Relaxed structures from a DFT study of Al at the Σ9 (114)[1-10] symmetric tilt grain boundary in fcc Ir

They can include metastable forms and reference structures, such as a clean host or a free molecule. Learned potentials proposed many of the starting structures, and made any amorphous part.

A periodic cell (1 Al and 199 Ir atoms), relaxed in r2SCAN with the first 36 atoms held:
200
Lattice="10.8752 0 0 5.4376 11.5349 0 0 0 23.2829" pbc="T T T"
Ir 4.758 9.458 0.509
Ir 7.477 9.458 0.509
Ir 10.196 9.458 0.509
Ir 12.914 9.458 0.509
Ir 3.399 4.571 0.567
Ir 6.117 4.571 0.567
Ir 8.836 4.571 0.567
Ir 11.555 4.571 0.567
Ir 0.68 0.226 0.78
Ir 3.399 0.226 0.78
Ir 6.117 0.226 0.78
Ir 8.836 0.226 0.78
Ir 6.117 7.232 1.702
Ir 8.836 7.232 1.702
Ir 11.555 7.232 1.702
Ir 14.274 7.232 1.702
Ir 2.039 2.496 1.785
Ir 4.758 2.496 1.785
Ir 7.477 2.496 1.785
Ir 10.196 2.496 1.785
Ir 4.758 4.405 21.476
Ir 7.477 4.405 21.476
Ir 10.196 4.405 21.476
Ir 12.914 4.405 21.476
Ir 6.117 8.802 21.663
Ir 8.836 8.802 21.663
Ir 11.555 8.802 21.663
Ir 14.274 8.802 21.663
Ir 2.039 1.825 22.407
Ir 4.758 1.825 22.407
Ir 7.477 1.825 22.407
Ir 10.196 1.825 22.407
Ir 4.758 6.691 22.827
Ir 7.477 6.691 22.827
Ir 10.196 6.691 22.827
Ir 12.914 6.691 22.827
Ir 6.118 9.696 2.72
Ir 8.837 9.696 2.72
Ir 11.556 9.695 2.722
Ir 14.275 9.695 2.722
Ir 4.759 5.191 2.883
Ir 7.478 5.191 2.884
Ir 10.196 5.191 2.883
Ir 12.915 5.191 2.884
Ir 0.679 0.718 3.384
Ir 3.398 0.718 3.384
Ir 6.117 0.718 3.383
Ir 8.835 0.718 3.383
Ir 4.759 7.769 3.961
Ir 7.477 7.771 3.962
Ir 10.196 7.769 3.961
Ir 12.915 7.769 3.961
Ir 3.4 3.272 4.178
Ir 6.118 3.272 4.177
Ir 8.838 3.272 4.177
Ir 11.556 3.272 4.177
Ir 7.477 10.38 4.89
Ir 10.196 10.38 4.89
Ir 12.915 10.38 4.889
Ir 15.634 10.38 4.89
Ir 3.399 5.845 5.208
Ir 6.118 5.844 5.207
Ir 8.836 5.844 5.207
Ir 11.555 5.845 5.208
Ir 2.041 1.369 5.617
Ir 4.76 1.369 5.617
Ir 7.479 1.37 5.617
Ir 10.198 1.369 5.617
Ir 6.118 8.445 6.212
Ir 8.838 8.445 6.212
Ir 11.556 8.444 6.21
Ir 14.274 8.444 6.21
Ir 2.039 3.895 6.456
Ir 4.757 3.897 6.457
Ir 7.477 3.896 6.456
Ir 10.196 3.896 6.457
Ir 6.119 10.973 7.139
Ir 8.838 10.973 7.139
Ir 11.557 10.973 7.137
Ir 14.275 10.973 7.137
Ir 4.759 6.525 7.496
Ir 7.478 6.524 7.495
Ir 10.196 6.525 7.496
Ir 12.915 6.524 7.495
Ir 3.399 1.958 7.897
Ir 6.117 1.96 7.895
Ir 8.837 1.961 7.895
Ir 11.556 1.959 7.896
Ir 4.759 9.047 8.52
Ir 7.477 9.047 8.523
Ir 10.196 9.046 8.521
Ir 12.915 9.046 8.523
Ir 3.398 4.58 8.634
Ir 6.118 4.579 8.633
Ir 8.836 4.579 8.633
Ir 11.555 4.58 8.633
Ir 2.042 0.101 9.44
Ir 4.762 0.1 9.436
Ir 7.48 0.095 9.412
Ir 10.197 0.1 9.435
Ir 3.399 7.135 9.843
Ir 6.118 7.14 9.846
Ir 8.836 7.141 9.846
Ir 11.556 7.135 9.844
Ir 2.039 2.731 10.017
Ir 4.757 2.733 10.016
Ir 7.477 2.729 10.015
Ir 10.197 2.733 10.016
Ir 6.117 9.721 10.766
Ir 8.842 9.721 10.767
Ir 11.561 9.72 10.771
Ir 14.272 9.72 10.77
Ir 3.399 4.835 11.183
Ir 6.115 4.841 11.181
Ir 8.84 4.841 11.181
Ir 11.557 4.835 11.182
Ir 6.122 2.103 12.15
Ir 8.833 2.103 12.149
Ir 3.398 2.091 12.152
Ir 11.556 2.09 12.152
Ir 4.761 6.932 12.217
Ir 7.477 6.925 12.226
Ir 10.193 6.932 12.216
Ir 12.915 6.967 12.213
Ir 7.479 11.318 12.411
Ir 10.207 11.315 12.431
Ir 15.625 11.314 12.43
Ir 12.916 11.324 12.451
Ir 2.04 4.314 13.349
Ir 4.76 4.302 13.349
Ir 7.478 4.313 13.35
Ir 10.195 4.303 13.349
Ir 6.117 9.038 13.417
Ir 8.838 9.036 13.418
Ir 11.533 9.039 13.409
Ir 14.297 9.041 13.407
Ir 2.039 1.841 14.361
Ir 4.762 1.827 14.36
Ir 7.477 1.8 14.36
Ir 10.191 1.826 14.36
Ir 3.397 6.353 14.528
Ir 6.115 6.354 14.536
Ir 8.84 6.354 14.535
Ir 11.558 6.353 14.527
Ir 7.477 10.821 15.022
Ir 10.18 10.801 15.031
Al 12.915 10.801 14.986
Ir 15.651 10.8 15.031
Ir 3.403 3.761 15.6
Ir 6.118 3.753 15.602
Ir 8.835 3.752 15.602
Ir 11.55 3.761 15.6
Ir 4.751 8.271 15.828
Ir 7.477 8.268 15.824
Ir 10.203 8.272 15.827
Ir 12.915 8.314 15.787
Ir 0.677 1.152 16.533
Ir 3.401 1.152 16.533
Ir 6.111 1.159 16.534
Ir 8.841 1.159 16.534
Ir 4.755 5.696 16.847
Ir 7.477 5.686 16.846
Ir 10.2 5.696 16.847
Ir 12.915 5.677 16.85
Ir 6.116 10.171 17.273
Ir 8.84 10.171 17.273
Ir 11.557 10.174 17.263
Ir 14.273 10.174 17.263
Ir 2.039 3.102 17.848
Ir 4.756 3.093 17.856
Ir 7.477 3.094 17.852
Ir 10.198 3.093 17.856
Ir 6.116 7.641 18.101
Ir 8.837 7.642 18.101
Ir 11.562 7.642 18.091
Ir 14.267 7.642 18.091
Ir 2.039 0.566 18.778
Ir 4.757 0.56 18.779
Ir 7.477 0.562 18.771
Ir 10.197 0.56 18.779
Ir 3.405 5.007 19.134
Ir 6.117 5.015 19.133
Ir 8.836 5.015 19.133
Ir 11.548 5.006 19.135
Ir 7.477 9.578 19.549
Ir 12.915 9.573 19.536
Ir 4.766 9.575 19.554
Ir 10.188 9.575 19.554
Ir 3.395 2.487 20.165
Ir 6.117 2.487 20.158
Ir 8.835 2.487 20.158
Ir 11.557 2.487 20.165
Ir 4.753 6.955 20.276
Ir 7.476 6.951 20.278
Ir 10.199 6.955 20.276
Ir 12.913 6.957 20.272
Ir 6.121 11.438 21.09
Ir 8.833 11.438 21.091
Ir 11.555 11.435 21.077
Ir 14.274 11.435 21.076

A periodic cell (1 Al and 199 Ir atoms), relaxed in r2SCAN with the first 36 atoms held:
200
Lattice="10.8752 0 0 5.4376 11.5349 0 0 0 23.2829" pbc="T T T"
Ir 4.758 9.458 0.509
Ir 7.477 9.458 0.509
Ir 10.196 9.458 0.509
Ir 12.914 9.458 0.509
Ir 3.399 4.571 0.567
Ir 6.117 4.571 0.567
Ir 8.836 4.571 0.567
Ir 11.555 4.571 0.567
Ir 0.68 0.226 0.78
Ir 3.399 0.226 0.78
Ir 6.117 0.226 0.78
Ir 8.836 0.226 0.78
Ir 6.117 7.232 1.702
Ir 8.836 7.232 1.702
Ir 11.555 7.232 1.702
Ir 14.274 7.232 1.702
Ir 2.039 2.496 1.785
Ir 4.758 2.496 1.785
Ir 7.477 2.496 1.785
Ir 10.196 2.496 1.785
Ir 4.758 4.405 21.476
Ir 7.477 4.405 21.476
Ir 10.196 4.405 21.476
Ir 12.914 4.405 21.476
Ir 6.117 8.802 21.663
Ir 8.836 8.802 21.663
Ir 11.555 8.802 21.663
Ir 14.274 8.802 21.663
Ir 2.039 1.825 22.407
Ir 4.758 1.825 22.407
Ir 7.477 1.825 22.407
Ir 10.196 1.825 22.407
Ir 4.758 6.691 22.827
Ir 7.477 6.691 22.827
Ir 10.196 6.691 22.827
Ir 12.914 6.691 22.827
Ir 6.119 9.697 2.721
Ir 8.837 9.697 2.721
Ir 11.556 9.696 2.722
Ir 14.275 9.696 2.722
Ir 4.758 5.189 2.884
Ir 7.478 5.19 2.883
Ir 10.197 5.189 2.883
Ir 12.916 5.19 2.884
Ir 0.68 0.719 3.386
Ir 3.397 0.719 3.386
Ir 6.116 0.719 3.385
Ir 8.836 0.719 3.385
Ir 4.759 7.77 3.961
Ir 7.478 7.771 3.96
Ir 10.196 7.77 3.961
Ir 12.915 7.77 3.961
Ir 3.397 3.273 4.184
Ir 6.117 3.272 4.18
Ir 8.838 3.272 4.18
Ir 11.559 3.273 4.184
Ir 7.478 10.382 4.891
Ir 10.196 10.381 4.89
Ir 12.915 10.381 4.89
Ir 15.635 10.381 4.89
Ir 3.399 5.845 5.207
Ir 6.118 5.844 5.206
Ir 8.837 5.844 5.205
Ir 11.556 5.845 5.207
Ir 2.041 1.37 5.623
Ir 4.759 1.368 5.622
Ir 7.479 1.369 5.62
Ir 10.198 1.368 5.622
Ir 6.119 8.445 6.21
Ir 8.837 8.445 6.21
Ir 11.555 8.445 6.211
Ir 14.276 8.445 6.211
Ir 2.039 3.901 6.463
Ir 4.76 3.896 6.458
Ir 7.477 3.897 6.457
Ir 10.194 3.896 6.458
Ir 6.119 10.972 7.141
Ir 8.838 10.972 7.141
Ir 11.557 10.973 7.139
Ir 14.275 10.973 7.139
Ir 4.759 6.524 7.495
Ir 7.478 6.524 7.494
Ir 10.197 6.524 7.494
Ir 12.916 6.528 7.498
Ir 3.401 1.958 7.904
Ir 6.118 1.959 7.899
Ir 8.836 1.959 7.899
Ir 11.554 1.958 7.904
Ir 4.759 9.046 8.522
Ir 7.478 9.044 8.523
Ir 10.196 9.045 8.522
Ir 12.915 9.047 8.519
Ir 3.396 4.581 8.635
Ir 6.117 4.581 8.632
Ir 8.838 4.581 8.632
Ir 11.559 4.581 8.635
Ir 2.042 0.1 9.445
Ir 4.761 0.099 9.438
Ir 7.48 0.098 9.439
Ir 10.199 0.099 9.437
Ir 3.393 7.13 9.841
Ir 6.115 7.134 9.842
Ir 8.841 7.134 9.843
Ir 11.563 7.131 9.841
Ir 2.04 2.737 10.022
Ir 4.761 2.738 10.017
Ir 7.478 2.733 10.019
Ir 10.194 2.739 10.017
Ir 6.12 9.713 10.77
Ir 8.839 9.713 10.77
Ir 11.556 9.715 10.766
Ir 14.277 9.714 10.767
Ir 3.396 4.827 11.209
Ir 6.125 4.841 11.179
Ir 8.831 4.841 11.179
Ir 11.56 4.827 11.209
Ir 3.402 2.103 12.146
Ir 6.116 2.08 12.148
Ir 8.838 2.079 12.147
Ir 11.552 2.102 12.146
Ir 4.75 6.942 12.213
Ir 10.206 6.941 12.214
Ir 12.915 6.933 12.224
Ir 7.478 6.953 12.216
Ir 7.479 11.327 12.419
Ir 10.197 11.305 12.427
Ir 12.916 11.311 12.42
Ir 15.637 11.304 12.427
Al 2.041 4.327 13.333
Ir 7.478 4.308 13.347
Ir 4.772 4.311 13.351
Ir 10.184 4.312 13.351
Ir 6.116 9.031 13.429
Ir 8.839 9.031 13.429
Ir 11.555 9.05 13.425
Ir 14.277 9.05 13.426
Ir 2.039 1.806 14.341
Ir 4.747 1.841 14.359
Ir 7.476 1.844 14.361
Ir 10.205 1.841 14.358
Ir 6.113 6.347 14.533
Ir 8.842 6.348 14.533
Ir 3.401 6.358 14.53
Ir 11.555 6.357 14.529
Ir 7.478 10.796 15.032
Ir 10.197 10.821 15.031
Ir 12.915 10.816 15.025
Ir 15.633 10.82 15.031
Ir 3.385 3.767 15.568
Ir 6.111 3.763 15.605
Ir 8.842 3.763 15.605
Ir 11.568 3.767 15.569
Ir 4.765 8.275 15.838
Ir 7.478 8.275 15.82
Ir 10.19 8.276 15.837
Ir 12.915 8.267 15.81
Ir 0.683 1.155 16.53
Ir 3.395 1.155 16.529
Ir 6.116 1.16 16.531
Ir 8.838 1.16 16.531
Ir 4.756 5.691 16.84
Ir 7.477 5.689 16.841
Ir 10.198 5.691 16.84
Ir 12.915 5.688 16.837
Ir 6.112 10.16 17.262
Ir 8.843 10.159 17.263
Ir 11.556 10.171 17.267
Ir 14.274 10.17 17.266
Ir 2.04 3.092 17.846
Ir 4.758 3.091 17.855
Ir 7.477 3.088 17.856
Ir 10.195 3.091 17.854
Ir 6.119 7.633 18.104
Ir 8.834 7.633 18.103
Ir 11.557 7.637 18.098
Ir 14.27 7.637 18.099
Ir 2.039 0.563 18.776
Ir 4.756 0.56 18.781
Ir 7.477 0.563 18.779
Ir 10.198 0.56 18.781
Ir 3.398 5.013 19.125
Ir 6.118 5.017 19.128
Ir 8.836 5.017 19.128
Ir 11.555 5.013 19.125
Ir 4.758 9.578 19.546
Ir 7.477 9.577 19.542
Ir 10.196 9.578 19.547
Ir 12.914 9.579 19.544
Ir 3.397 2.49 20.162
Ir 6.112 2.492 20.154
Ir 8.84 2.492 20.153
Ir 11.554 2.49 20.161
Ir 4.756 6.953 20.278
Ir 7.476 6.953 20.28
Ir 10.196 6.953 20.278
Ir 12.914 6.953 20.278
Ir 6.118 11.436 21.082
Ir 8.836 11.436 21.081
Ir 11.555 11.437 21.081
Ir 14.273 11.437 21.08

A periodic cell (1 Al and 199 Ir atoms), relaxed in r2SCAN with the first 36 atoms held:
200
Lattice="10.8752 0 0 5.4376 11.5349 0 0 0 23.2829" pbc="T T T"
Ir 4.758 9.458 0.509
Ir 7.477 9.458 0.509
Ir 10.196 9.458 0.509
Ir 12.914 9.458 0.509
Ir 3.399 4.571 0.567
Ir 6.117 4.571 0.567
Ir 8.836 4.571 0.567
Ir 11.555 4.571 0.567
Ir 0.68 0.226 0.78
Ir 3.399 0.226 0.78
Ir 6.117 0.226 0.78
Ir 8.836 0.226 0.78
Ir 6.117 7.232 1.702
Ir 8.836 7.232 1.702
Ir 11.555 7.232 1.702
Ir 14.274 7.232 1.702
Ir 2.039 2.496 1.785
Ir 4.758 2.496 1.785
Ir 7.477 2.496 1.785
Ir 10.196 2.496 1.785
Ir 4.758 4.405 21.476
Ir 7.477 4.405 21.476
Ir 10.196 4.405 21.476
Ir 12.914 4.405 21.476
Ir 6.117 8.802 21.663
Ir 8.836 8.802 21.663
Ir 11.555 8.802 21.663
Ir 14.274 8.802 21.663
Ir 2.039 1.825 22.407
Ir 4.758 1.825 22.407
Ir 7.477 1.825 22.407
Ir 10.196 1.825 22.407
Ir 4.758 6.691 22.827
Ir 7.477 6.691 22.827
Ir 10.196 6.691 22.827
Ir 12.914 6.691 22.827
Ir 6.118 9.697 2.726
Ir 8.835 9.697 2.724
Ir 11.556 9.699 2.723
Ir 14.276 9.697 2.724
Ir 4.76 5.188 2.878
Ir 7.476 5.188 2.878
Ir 10.197 5.188 2.884
Ir 12.915 5.188 2.883
Ir 0.679 0.716 3.39
Ir 3.389 0.72 3.38
Ir 6.117 0.715 3.381
Ir 8.844 0.72 3.38
Ir 4.753 7.767 3.959
Ir 7.482 7.766 3.958
Ir 10.195 7.774 3.958
Ir 12.916 7.774 3.959
Ir 3.401 3.272 4.177
Ir 6.119 3.274 4.185
Ir 8.837 3.272 4.177
Ir 11.556 3.272 4.188
Ir 7.472 10.385 4.897
Ir 10.193 10.385 4.893
Ir 12.918 10.385 4.893
Ir 15.639 10.386 4.897
Ir 3.404 5.849 5.195
Ir 8.832 5.85 5.196
Ir 11.556 5.847 5.204
Ir 6.118 5.855 5.21
Ir 2.037 1.373 5.641
Ir 4.757 1.371 5.619
Ir 7.482 1.371 5.619
Ir 10.202 1.374 5.641
Ir 6.118 8.433 6.205
Ir 11.556 8.445 6.209
Ir 8.833 8.451 6.211
Ir 14.279 8.452 6.211
Ir 2.04 3.9 6.454
Ir 4.753 3.896 6.455
Ir 7.481 3.896 6.455
Ir 10.194 3.9 6.454
Ir 8.829 10.98 7.149
Ir 11.557 10.974 7.145
Ir 14.284 10.981 7.148
Ir 6.119 11.012 7.177
Ir 4.755 6.519 7.49
Ir 7.482 6.519 7.491
Ir 10.198 6.523 7.483
Ir 12.914 6.523 7.482
Ir 3.415 1.965 7.9
Ir 6.118 1.952 7.907
Ir 8.821 1.966 7.9
Al 11.556 1.953 7.888
Ir 4.76 9.043 8.52
Ir 7.476 9.043 8.52
Ir 10.195 9.047 8.518
Ir 12.916 9.046 8.519
Ir 3.389 4.574 8.631
Ir 6.118 4.572 8.629
Ir 8.845 4.574 8.631
Ir 11.555 4.562 8.614
Ir 2.045 0.063 9.485
Ir 4.756 0.092 9.459
Ir 7.484 0.091 9.459
Ir 10.194 0.062 9.485
Ir 3.397 7.116 9.822
Ir 6.119 7.119 9.827
Ir 8.841 7.117 9.823
Ir 11.556 7.125 9.831
Ir 2.026 2.717 9.991
Ir 4.751 2.732 10.023
Ir 7.485 2.732 10.023
Ir 10.21 2.718 9.992
Ir 6.12 9.683 10.774
Ir 8.844 9.676 10.779
Ir 11.557 9.681 10.773
Ir 14.271 9.676 10.779
Ir 3.4 4.845 11.18
Ir 6.119 4.841 11.18
Ir 8.837 4.846 11.18
Ir 11.556 4.828 11.171
Ir 3.399 2.079 12.149
Ir 6.118 2.067 12.143
Ir 8.837 2.076 12.147
Ir 11.555 2.078 12.133
Ir 4.755 6.958 12.202
Ir 7.481 6.96 12.202
Ir 10.197 6.968 12.2
Ir 12.915 6.968 12.2
Ir 7.479 11.305 12.412
Ir 10.198 11.3 12.41
Ir 12.916 11.3 12.41
Ir 15.636 11.304 12.413
Ir 2.039 4.298 13.337
Ir 4.759 4.297 13.339
Ir 7.478 4.297 13.339
Ir 10.198 4.298 13.337
Ir 6.119 9.039 13.434
Ir 8.837 9.033 13.443
Ir 11.556 9.035 13.437
Ir 14.275 9.034 13.442
Ir 2.037 1.832 14.355
Ir 4.755 1.831 14.354
Ir 7.48 1.832 14.354
Ir 10.198 1.832 14.355
Ir 3.399 6.343 14.519
Ir 6.119 6.345 14.518
Ir 8.838 6.343 14.518
Ir 11.556 6.345 14.516
Ir 7.478 10.815 15.03
Ir 10.196 10.817 15.027
Ir 12.915 10.817 15.027
Ir 15.634 10.815 15.031
Ir 3.398 3.761 15.597
Ir 6.117 3.758 15.596
Ir 8.837 3.761 15.597
Ir 11.555 3.76 15.595
Ir 4.758 8.261 15.82
Ir 7.477 8.261 15.82
Ir 10.196 8.261 15.82
Ir 12.915 8.261 15.82
Ir 0.68 1.152 16.529
Ir 3.399 1.153 16.529
Ir 6.117 1.154 16.528
Ir 8.836 1.153 16.528
Ir 4.759 5.688 16.84
Ir 7.477 5.688 16.84
Ir 10.196 5.689 16.841
Ir 12.915 5.689 16.841
Ir 6.118 10.163 17.265
Ir 8.838 10.163 17.264
Ir 11.556 10.164 17.263
Ir 14.274 10.164 17.264
Ir 2.039 3.091 17.85
Ir 4.758 3.091 17.849
Ir 7.477 3.091 17.85
Ir 10.196 3.091 17.85
Ir 6.117 7.634 18.1
Ir 8.836 7.635 18.099
Ir 11.555 7.635 18.099
Ir 14.274 7.635 18.099
Ir 2.038 0.561 18.779
Ir 4.757 0.561 18.778
Ir 7.478 0.561 18.778
Ir 10.196 0.561 18.779
Ir 3.399 5.013 19.128
Ir 6.118 5.013 19.129
Ir 8.836 5.013 19.128
Ir 11.555 5.013 19.128
Ir 4.758 9.576 19.543
Ir 7.477 9.576 19.543
Ir 10.195 9.576 19.543
Ir 12.915 9.577 19.543
Ir 3.397 2.489 20.16
Ir 6.116 2.489 20.159
Ir 8.836 2.489 20.16
Ir 11.554 2.489 20.159
Ir 4.757 6.952 20.278
Ir 7.476 6.953 20.278
Ir 10.195 6.953 20.278
Ir 12.914 6.953 20.278
Ir 6.117 11.436 21.086
Ir 8.836 11.436 21.08
Ir 11.555 11.436 21.08
Ir 14.274 11.436 21.081

A slab (1 Al and 200 Ir atoms), relaxed in r2SCAN with the first 36 atoms held:
201
Lattice="10.8752 0 0 5.4376 11.5349 0 0 0 35.73" pbc="T T F"
Ir 2.04 4.224 15.573
Ir 4.759 4.224 15.573
Ir 7.477 4.224 15.573
Ir 10.196 4.224 15.573
Ir 6.118 8.422 16.151
Ir 8.837 8.422 16.151
Ir 11.555 8.422 16.151
Ir 14.274 8.422 16.151
Ir 2.04 1.862 16.715
Ir 4.759 1.862 16.715
Ir 7.477 1.862 16.715
Ir 10.196 1.862 16.715
Ir 4.759 6.303 17.214
Ir 7.477 6.303 17.214
Ir 10.196 6.303 17.214
Ir 12.915 6.303 17.214
Ir 4.759 9.906 17.844
Ir 7.477 9.906 17.844
Ir 10.196 9.906 17.844
Ir 12.915 9.906 17.844
Ir 3.399 4.138 17.882
Ir 6.118 4.138 17.882
Ir 8.837 4.138 17.882
Ir 11.555 4.138 17.882
Ir 0.68 0.536 18.513
Ir 3.399 0.536 18.513
Ir 6.118 0.536 18.513
Ir 8.837 0.536 18.513
Ir 6.118 7.629 19.012
Ir 8.837 7.629 19.012
Ir 11.555 7.629 19.012
Ir 14.274 7.629 19.012
Ir 2.04 2.655 19.575
Ir 4.759 2.655 19.575
Ir 7.477 2.655 19.575
Ir 10.196 2.655 19.575
Ir 3.4 1.843 6.5
Ir 6.119 1.843 6.5
Ir 8.838 1.843 6.5
Ir 11.557 1.843 6.5
Ir 7.479 11.047 7.017
Ir 10.198 11.047 7.017
Ir 12.917 11.047 7.017
Ir 15.636 11.047 7.017
Ir 2.041 4.011 7.609
Ir 4.76 4.011 7.609
Ir 7.479 4.011 7.609
Ir 10.198 4.011 7.609
Ir 6.119 8.863 7.998
Ir 8.838 8.863 7.998
Ir 11.557 8.863 7.998
Ir 14.275 8.863 7.998
Ir 2.04 1.548 8.663
Ir 4.759 1.548 8.663
Ir 7.478 1.548 8.663
Ir 10.197 1.548 8.663
Ir 3.401 6.06 8.781
Ir 6.12 6.06 8.781
Ir 8.839 6.06 8.781
Ir 11.558 6.06 8.781
Ir 7.479 10.556 9.518
Ir 10.197 10.556 9.518
Ir 12.916 10.556 9.518
Ir 15.635 10.556 9.518
Ir 3.4 3.508 9.86
Ir 6.119 3.508 9.86
Ir 8.837 3.508 9.86
Ir 11.556 3.508 9.86
Ir 4.758 7.959 10.164
Ir 7.477 7.959 10.163
Ir 10.196 7.959 10.163
Ir 12.915 7.959 10.164
Ir 0.681 0.903 10.875
Ir 3.4 0.903 10.875
Ir 6.119 0.903 10.875
Ir 8.838 0.903 10.875
Ir 4.758 5.462 11.095
Ir 7.477 5.462 11.095
Ir 10.196 5.462 11.095
Ir 12.915 5.462 11.095
Ir 6.118 9.915 11.723
Ir 8.837 9.915 11.723
Ir 11.556 9.915 11.724
Ir 14.275 9.915 11.723
Ir 2.04 2.856 12.109
Ir 4.759 2.856 12.109
Ir 7.478 2.856 12.109
Ir 10.197 2.856 12.109
Ir 6.119 7.391 12.469
Ir 8.837 7.391 12.469
Ir 11.556 7.391 12.469
Ir 14.275 7.391 12.469
Ir 2.041 0.29 13.168
Ir 4.759 0.29 13.168
Ir 7.478 0.29 13.168
Ir 10.197 0.29 13.168
Ir 3.399 4.801 13.339
Ir 6.118 4.801 13.34
Ir 8.837 4.801 13.34
Ir 11.555 4.801 13.34
Ir 4.759 9.324 14.005
Ir 7.478 9.324 14.005
Ir 10.197 9.324 14.005
Ir 12.916 9.324 14.005
Ir 3.4 2.228 14.402
Ir 6.118 2.228 14.401
Ir 8.837 2.228 14.402
Ir 11.556 2.228 14.402
Ir 4.758 6.699 14.642
Ir 7.478 6.699 14.642
Ir 10.196 6.699 14.642
Ir 12.915 6.699 14.642
Ir 6.117 11.208 15.567
Ir 8.836 11.208 15.567
Ir 11.555 11.208 15.569
Ir 14.274 11.208 15.566
Ir 4.758 5.443 20.16
Ir 7.477 5.443 20.162
Ir 10.195 5.438 20.161
Ir 12.915 5.439 20.162
Ir 6.118 9.986 20.152
Ir 8.835 9.987 20.152
Ir 11.555 9.985 20.153
Ir 14.275 9.987 20.151
Ir 0.681 0.931 21.084
Ir 3.401 0.931 21.083
Ir 6.118 0.931 21.082
Ir 8.835 0.931 21.083
Ir 4.76 7.997 21.329
Ir 7.477 7.997 21.328
Ir 10.195 7.993 21.328
Ir 12.917 7.993 21.329
Ir 3.4 3.555 21.722
Ir 6.118 3.56 21.722
Ir 8.836 3.556 21.722
Ir 11.556 3.558 21.722
Ir 7.478 10.565 22.382
Ir 10.202 10.566 22.378
Ir 12.909 10.566 22.378
Ir 15.633 10.565 22.382
Ir 3.401 6.056 22.562
Ir 6.119 6.06 22.56
Ir 8.837 6.056 22.562
Ir 11.556 6.056 22.563
Ir 2.039 1.621 23.258
Ir 4.76 1.628 23.253
Ir 7.478 1.628 23.253
Ir 10.198 1.621 23.258
Ir 6.119 8.626 23.631
Ir 8.84 8.625 23.623
Ir 11.556 8.619 23.619
Ir 14.272 8.625 23.623
Ir 2.038 4.144 24.015
Ir 4.758 4.149 24.009
Ir 7.479 4.148 24.01
Ir 10.198 4.144 24.015
Ir 6.119 11.227 24.621
Ir 8.849 11.225 24.601
Ir 11.556 11.232 24.625
Ir 14.264 11.225 24.601
Ir 4.764 6.673 24.85
Ir 7.474 6.673 24.85
Ir 10.196 6.668 24.853
Ir 12.917 6.668 24.853
Ir 11.556 2.207 25.545
Ir 3.404 2.202 25.553
Ir 6.119 2.202 25.566
Ir 8.833 2.202 25.552
Ir 4.763 9.297 25.888
Ir 7.475 9.297 25.887
Ir 10.194 9.28 25.871
Ir 12.918 9.28 25.871
Ir 3.396 4.797 26.217
Ir 6.119 4.79 26.218
Ir 8.843 4.797 26.217
Ir 11.557 4.784 26.235
Ir 2.103 0.287 26.943
Ir 4.771 0.293 26.928
Ir 7.47 0.293 26.927
Ir 10.137 0.287 26.943
Ir 6.119 7.339 27.065
Ir 8.833 7.32 27.06
Ir 11.556 7.317 27.059
Ir 14.281 7.32 27.06
Ir 4.766 3.099 27.733
Ir 7.472 3.099 27.734
Ir 10.179 3.05 27.771
Ir 2.059 3.05 27.771
Ir 8.857 9.768 28.135
Ir 11.557 9.78 28.121
Ir 14.257 9.768 28.135
Ir 6.12 9.841 28.187
Ir 3.402 5.287 28.715
Ir 6.12 5.3 28.712
Ir 8.838 5.287 28.715
Ir 11.558 5.304 28.72
Al 0.682 1.127 28.765
Ir 4.76 7.618 29.228
Ir 7.479 7.618 29.228
Ir 10.201 7.611 29.228
Ir 12.913 7.612 29.228
